Relaxed structures: I4/mmm In(101) on P63/mcm Zr5Al3C(10-10)

10 cells of In(101) on 2 of Zr5Al3C(10-10), with [10-1] along [0001]; the film is strained by +0.4% and −2.5% in the plane and +2.1% along its normal. The learned potential PET-MAD placed the film on the substrate, for up to three pairs of terminations. DFT then relaxed up to 6 Å on each side of the interface, with the rest of the substrate held and the rest of the film rigid, and the same atoms of each slab alone.

The interface (Al24C8In50Zr40), relaxed in r2SCAN+rVV10:
122
Lattice="5.6168 0 0 0 16.5938 0 0 0 40.32" pbc="T T F"
Al 1.403 2.499 7.293
Al 4.21 5.797 7.298
Al 1.403 10.796 7.293
Al 4.21 14.094 7.298
Zr 0.007 -0.001 7.795
Zr 2.806 0.001 7.791
Zr 0.007 8.296 7.795
Zr 2.806 8.298 7.791
Zr 4.216 3.215 8.614
Zr 1.41 5.079 8.615
Zr 4.216 11.512 8.614
Zr 1.41 13.376 8.615
Al 4.211 0.798 10.155
Zr 1.406 2.278 10.164
C 0.001 4.146 10.196
C 2.81 4.147 10.195
Zr 4.217 6.014 10.165
Al 1.407 7.496 10.158
Al 4.211 9.095 10.155
Zr 1.406 10.575 10.164
C 0.001 12.443 10.196
C 2.81 12.444 10.195
Zr 4.217 14.31 10.165
Al 1.407 15.793 10.158
Zr 4.214 3.213 11.788
Zr 1.407 5.08 11.789
Zr 4.214 11.51 11.788
Zr 1.407 13.377 11.789
Zr 0 0 12.557
Zr 2.808 0 12.557
Zr 0 8.297 12.557
Zr 2.808 8.297 12.557
Al 1.404 2.486 13.041
Al 4.213 5.811 13.041
Al 1.404 10.783 13.041
Al 4.213 14.107 13.041
Al 4.213 1.662 14.468
Al 1.404 6.635 14.468
Al 4.213 9.959 14.468
Al 1.404 14.932 14.468
Zr 0 4.148 14.952
Zr 2.808 4.148 14.952
Zr 0 12.445 14.952
Zr 2.808 12.445 14.952
Zr 1.403 0.932 15.728
Zr 4.211 7.365 15.728
Zr 1.396 9.235 15.729
Zr 4.205 15.656 15.729
Zr 4.222 1.864 17.329
Zr 1.413 6.433 17.33
C 2.8 8.3 17.328
C 5.609 8.3 17.313
Zr 4.19 10.164 17.339
Zr 1.381 14.727 17.339
C 2.801 16.591 17.313
C 5.609 16.591 17.328
Al 1.432 3.349 17.365
Al 4.238 4.948 17.365
Al 1.37 11.654 17.38
Al 4.178 13.237 17.38
Zr 1.394 0.935 18.905
Zr 4.202 7.362 18.905
Zr 1.395 9.238 18.908
Zr 4.203 15.653 18.907
Zr 0.056 4.126 19.761
Zr 2.865 4.171 19.765
Zr 2.743 12.423 19.795
Zr 5.551 12.468 19.793
Al 4.114 1.633 20.118
Al 1.305 6.664 20.118
Al 4.289 9.929 20.14
Al 1.48 14.962 20.14
In 1.757 2.161 21.81
In 4.565 6.136 21.81
In 5.587 0.008 21.857
In 2.778 8.29 21.856
In 1.03 10.477 21.851
In 3.838 14.416 21.85
In 4.467 3.154 22.499
In 1.658 5.143 22.5
In 3.922 11.427 22.581
In 1.113 13.466 22.58
In 2.581 1.688 24.779
In 5.394 6.608 24.779
In 5.285 9.834 24.848
In 2.49 8.303 24.916
In 2.473 15.055 24.851
In 5.292 16.586 24.917
In 5.477 3.272 25.222
In 2.671 5.025 25.222
In 2.267 11.578 25.166
In 5.075 13.311 25.165
In 3.007 -0.001 27.826
In 0.199 1.659 27.826
In 3.007 3.318 27.826
In 0.199 4.978 27.826
In 3.007 6.637 27.826
In 0.199 8.296 27.826
In 3.007 9.956 27.826
In 0.199 11.615 27.826
In 3.007 13.274 27.826
In 0.199 14.934 27.826
In 3.96 1.647 30.503
In 1.151 3.306 30.503
In 3.96 4.965 30.503
In 1.151 6.625 30.503
In 3.96 8.284 30.503
In 1.151 9.944 30.503
In 3.96 11.603 30.503
In 1.151 13.262 30.503
In 3.96 14.922 30.503
In 1.151 16.581 30.503
In 2.088 1.65 33.231
In 4.896 3.309 33.231
In 2.088 4.968 33.231
In 4.896 6.628 33.231
In 2.088 8.287 33.231
In 4.896 9.947 33.231
In 2.088 11.606 33.231
In 4.896 13.265 33.231
In 2.088 14.925 33.231
In 4.896 16.584 33.231

The strained slab of I4/mmm In(101) alone (In50), relaxed in r2SCAN+rVV10:
50
Lattice="5.6168 0 0 0 16.5938 0 0 0 24" pbc="T T F"
In 1.279 0.031 6.523
In 4.088 1.688 6.525
In 1.278 3.349 6.524
In 4.086 5.008 6.526
In 1.277 6.667 6.524
In 4.086 8.326 6.523
In 1.278 9.986 6.525
In 4.087 11.645 6.525
In 1.278 13.304 6.526
In 4.087 14.964 6.525
In 5.001 0.014 9.283
In 2.192 1.675 9.282
In 4.999 3.333 9.283
In 2.189 4.993 9.283
In 4.998 6.652 9.282
In 2.19 8.312 9.282
In 4.999 9.97 9.283
In 2.192 11.631 9.284
In 5.001 13.289 9.283
In 2.192 14.951 9.283
In 3.099 0.02 11.998
In 0.291 1.679 11.998
In 3.099 3.339 11.998
In 0.291 4.998 11.998
In 3.099 6.657 11.998
In 0.291 8.317 11.998
In 3.099 9.976 11.998
In 0.291 11.635 11.998
In 3.099 13.295 11.998
In 0.291 14.954 11.998
In 1.244 0.008 14.675
In 4.052 1.667 14.675
In 1.244 3.326 14.675
In 4.052 4.986 14.675
In 1.244 6.645 14.675
In 4.052 8.305 14.675
In 1.244 9.964 14.675
In 4.052 11.623 14.675
In 1.244 13.283 14.675
In 4.052 14.942 14.675
In 4.989 0.011 17.403
In 2.18 1.67 17.403
In 4.989 3.329 17.403
In 2.18 4.989 17.403
In 4.989 6.648 17.403
In 2.18 8.307 17.403
In 4.989 9.967 17.403
In 2.18 11.626 17.403
In 4.989 13.285 17.403
In 2.18 14.945 17.403
